Relaxed structures from a DFT study of a free-standing (11-20) film of 5 cation layers cut from wurtzite (P63mc) ZnO; bare

They can include metastable forms, forms that only their symmetry keeps from distorting, and reference structures, such as a clean host or a free molecule. Many lattices were held, and may come from another functional. Learned potentials proposed many of the starting structures, and made any amorphous part.

A film (10 O and 10 Zn atoms), relaxed in r2SCAN+rVV10:
20
Lattice="5.2 0 0 0 5.5957 0 0 0 20.5" pbc="T T F"
O 1.943 1.82 7.006
O 4.543 3.775 7.007
Zn 0.114 2.081 7.239
Zn 2.714 3.513 7.239
Zn 2.57 0.896 8.593
O 4.544 0.958 8.628
O 1.943 4.636 8.628
Zn 5.17 4.699 8.594
O 1.955 1.832 10.25
Zn 2.577 3.705 10.25
Zn 5.177 1.889 10.25
O 4.554 3.762 10.25
Zn 2.568 0.895 11.906
O 4.542 0.958 11.872
O 1.942 4.635 11.871
Zn 5.168 4.698 11.907
Zn 0.112 2.081 13.261
Zn 2.712 3.513 13.261
O 1.941 1.819 13.492
O 4.541 3.774 13.494
